Relaxed surfaces of Th2ZnN2 (I4/mmm)

Miller indices refer to the conventional cell with roughly a = 4.0 Å, c = 12.3 Å. A slab's termination, or an adsorbate's site, needn't be the most stable one. Unless it was free, the lattice is the bulk crystal's, which may come from another functional.

A (001) slab (4 N, 4 Th and 2 Zn atoms), relaxed in RPBE with the first 6 atoms held:
10
Lattice="4.1719 0 0 0 4.1719 0 0 0 26.1865" pbc="T T F"
Th 0 0 6.681
N 2.086 0 7.669
N 0 2.086 7.669
Th 2.086 2.086 8.884
Zn 0 0 10.829
Th 2.086 2.086 12.858
N 2.086 0 13.994
N 0 2.086 13.994
Th 0 0 15.088
Zn 2.086 2.086 17.066

A (001) slab with C added as an adsorbate (1 C, 8 N, 8 Th and 4 Zn atoms), relaxed in RPBE with the first 12 atoms held:
21
Lattice="4.1719 4.1719 0 -4.1719 4.1719 0 0 0 26.1865" pbc="T T F"
Th 0 0 6.681
Th 0 4.172 6.681
N 0 2.086 7.669
N -2.086 4.172 7.669
N 2.086 4.172 7.669
N 0 6.258 7.669
Th -2.086 2.086 8.884
Th 2.086 2.086 8.884
Zn 0 0 10.829
Zn 0 4.172 10.829
Th -2.086 2.086 12.858
Th 2.086 2.086 12.858
N -2.086 4.172 13.85
N 0 2.085 14.017
N 2.087 4.172 14.033
N 0 6.258 14.026
Th -4.071 4.167 15.102
Th -0.102 4.177 15.102
C -2.083 4.179 16.905
Zn 0.983 1.278 17.892
Zn -0.968 2.919 17.896
